Relaxed structures from a DFT study of MoI adsorbed on Si-terminated Mo3Si(110)

They can include metastable forms and reference structures, such as a clean host or a free molecule. Learned potentials proposed many of the starting structures, and made any amorphous part.

A slab (IMo49Si24), relaxed in rev-vdW-DF2 with the first 32 atoms held:
74
Lattice="11.9807 0 0 -3.9936 11.2955 0 0 0 22.5" pbc="T T F"
Si 5.99 0 6
Si 9.984 1.412 6
Si 1.997 2.824 6
Si 5.99 4.236 6
Si -1.997 5.648 6
Si 1.997 7.06 6
Si 5.99 8.472 6
Si -1.997 9.884 6
Mo 0.499 0.706 6.865
Mo 3.494 0.706 6.865
Mo -0.499 3.53 6.865
Mo 8.486 3.53 6.865
Mo 4.493 6.354 6.865
Mo 7.488 6.354 6.865
Mo 0.499 9.178 6.865
Mo 3.494 9.178 6.865
Mo 7.987 0.706 7.729
Mo 5.99 2.118 7.729
Mo 3.994 3.53 7.729
Mo 1.997 4.942 7.729
Mo 0 6.354 7.729
Mo -1.997 7.766 7.729
Mo 7.987 9.178 7.729
Mo 5.99 10.589 7.729
Mo 1.498 2.118 8.594
Mo 10.483 2.118 8.594
Mo 6.489 4.942 8.594
Mo 9.485 4.942 8.594
Mo 2.496 7.766 8.594
Mo 5.491 7.766 8.594
Mo -1.498 10.589 8.594
Mo 1.498 10.589 8.594
Si 11.975 0.013 9.442
Si 3.985 1.408 9.442
Si 7.995 2.826 9.432
Si -0.017 4.22 9.446
Si 3.986 5.647 9.434
Si 7.976 7.045 9.437
Si 0.011 8.463 9.44
Si 3.99 9.865 9.434
Mo 9.424 0.613 10.313
Mo 6.559 0.778 10.316
Mo 5.421 3.455 10.332
Mo 2.544 3.626 10.335
Mo 1.444 6.253 10.322
Mo -2.523 9.139 10.264
Mo -1.473 6.433 10.371
Mo 6.558 9.223 10.366
Mo 7.978 4.903 11.119
Mo 5.957 6.333 11.107
Mo 3.975 7.753 11.136
Mo 1.998 0.723 11.158
Mo 0.003 2.116 11.169
Mo 9.967 3.509 11.171
Mo 1.99 9.176 11.153
Mo 0.006 10.592 11.154
Mo 8.417 7.677 12.041
Mo 4.428 2.019 12.085
Mo 7.543 2.138 12.114
Mo 0.401 4.89 12.111
Mo -0.469 7.844 12.09
Mo 4.468 10.489 12.104
Mo 7.556 10.644 12.085
Mo 3.571 5.074 12.193
Si 6.047 0.048 12.686
Si 9.947 1.316 12.693
Si 2.046 2.927 12.705
Si 5.974 4.09 12.71
Si 1.923 7.005 12.691
Si -2.038 9.821 12.688
Si 9.9 5.695 12.795
Si 6.012 8.449 12.788
Mo 7.06 6.18 13.531
I 4.603 5.858 14.996

A slab (IMo49Si24), relaxed in rev-vdW-DF2 with the first 32 atoms held:
74
Lattice="11.9807 0 0 -3.9936 11.2955 0 0 0 22.5" pbc="T T F"
Si 5.99 0 6
Si 9.984 1.412 6
Si 1.997 2.824 6
Si 5.99 4.236 6
Si -1.997 5.648 6
Si 1.997 7.06 6
Si 5.99 8.472 6
Si -1.997 9.884 6
Mo 0.499 0.706 6.865
Mo 3.494 0.706 6.865
Mo -0.499 3.53 6.865
Mo 8.486 3.53 6.865
Mo 4.493 6.354 6.865
Mo 7.488 6.354 6.865
Mo 0.499 9.178 6.865
Mo 3.494 9.178 6.865
Mo 7.987 0.706 7.729
Mo 5.99 2.118 7.729
Mo 3.994 3.53 7.729
Mo 1.997 4.942 7.729
Mo 0 6.354 7.729
Mo -1.997 7.766 7.729
Mo 7.987 9.178 7.729
Mo 5.99 10.589 7.729
Mo 1.498 2.118 8.594
Mo 10.483 2.118 8.594
Mo 6.489 4.942 8.594
Mo 9.485 4.942 8.594
Mo 2.496 7.766 8.594
Mo 5.491 7.766 8.594
Mo -1.498 10.589 8.594
Mo 1.498 10.589 8.594
Si 11.971 0.012 9.443
Si 3.993 1.411 9.444
Si 7.993 2.822 9.423
Si -0.021 4.223 9.44
Si 3.99 5.653 9.423
Si 7.974 7.041 9.441
Si 0.014 8.466 9.443
Si 3.989 9.86 9.44
Mo 9.42 0.609 10.315
Mo 6.559 0.777 10.323
Mo 2.539 3.62 10.323
Mo 1.427 6.26 10.315
Mo -2.517 9.149 10.253
Mo 5.434 3.449 10.354
Mo -1.482 6.434 10.372
Mo 6.559 9.219 10.372
Mo 7.972 4.887 11.116
Mo 5.944 6.322 11.117
Mo 2.007 0.728 11.158
Mo 0.001 2.115 11.162
Mo 9.97 3.503 11.162
Mo 3.973 7.744 11.161
Mo 1.993 9.177 11.162
Mo 0.017 10.606 11.158
Mo 8.432 7.689 12.036
Mo 4.447 2.053 12.115
Mo 7.54 2.165 12.101
Mo 0.404 4.889 12.113
Mo 3.523 5.007 12.102
Mo -0.468 7.851 12.083
Mo 4.475 10.482 12.113
Mo 7.558 10.647 12.083
Si 6.056 0.056 12.696
Si 9.941 1.318 12.69
Si 2.028 2.905 12.696
Si 1.923 6.988 12.69
Si -2.035 9.83 12.681
Si 5.97 4.206 12.761
Si 9.91 5.674 12.788
Si 6.04 8.412 12.788
Mo 7.355 6.165 13.594
I 7.426 6.291 16.216

A slab (IMo49Si24), relaxed in rev-vdW-DF2 with the first 32 atoms held:
74
Lattice="11.9807 0 0 -3.9936 11.2955 0 0 0 22.5" pbc="T T F"
Si 5.99 0 6
Si 9.984 1.412 6
Si 1.997 2.824 6
Si 5.99 4.236 6
Si -1.997 5.648 6
Si 1.997 7.06 6
Si 5.99 8.472 6
Si -1.997 9.884 6
Mo 0.499 0.706 6.865
Mo 3.494 0.706 6.865
Mo -0.499 3.53 6.865
Mo 8.486 3.53 6.865
Mo 4.493 6.354 6.865
Mo 7.488 6.354 6.865
Mo 0.499 9.178 6.865
Mo 3.494 9.178 6.865
Mo 7.987 0.706 7.729
Mo 5.99 2.118 7.729
Mo 3.994 3.53 7.729
Mo 1.997 4.942 7.729
Mo 0 6.354 7.729
Mo -1.997 7.766 7.729
Mo 7.987 9.178 7.729
Mo 5.99 10.589 7.729
Mo 1.498 2.118 8.594
Mo 10.483 2.118 8.594
Mo 6.489 4.942 8.594
Mo 9.485 4.942 8.594
Mo 2.496 7.766 8.594
Mo 5.491 7.766 8.594
Mo -1.498 10.589 8.594
Mo 1.498 10.589 8.594
Si 0.011 0.009 9.436
Si 3.987 1.402 9.437
Si 8.007 2.821 9.428
Si 4.021 5.664 9.45
Si 0.001 8.482 9.435
Si 3.992 9.874 9.442
Si -0.024 4.227 9.451
Si 7.975 7.076 9.453
Mo 9.42 0.626 10.328
Mo 6.547 0.795 10.318
Mo 5.453 3.456 10.341
Mo 2.556 3.614 10.309
Mo 1.446 6.274 10.305
Mo -1.477 6.445 10.343
Mo -2.56 9.091 10.325
Mo 6.573 9.245 10.325
Mo 7.992 4.948 11.054
Mo 1.992 0.696 11.157
Mo 0.001 2.126 11.16
Mo 9.967 3.517 11.206
Mo 6.005 6.364 11.216
Mo 3.996 7.767 11.161
Mo 2.005 9.191 11.154
Mo 0 10.592 11.159
Mo 4.412 2.007 12.085
Mo 7.553 2.207 12.123
Mo 0.502 4.883 12.092
Mo 3.522 5 12.099
Mo -0.425 7.874 12.067
Mo 4.441 10.547 12.124
Mo 7.552 10.673 12.088
Mo 8.34 7.584 12.303
Si 6.037 0.08 12.695
Si 9.947 1.345 12.711
Si 2.043 2.875 12.687
Si 1.962 7.007 12.684
Si 5.996 8.596 12.693
Si -2.064 9.779 12.7
Si 5.839 4.104 12.78
Si -1.793 5.7 12.761
Mo 7.936 5.149 13.521
I 8.03 7.322 15.181
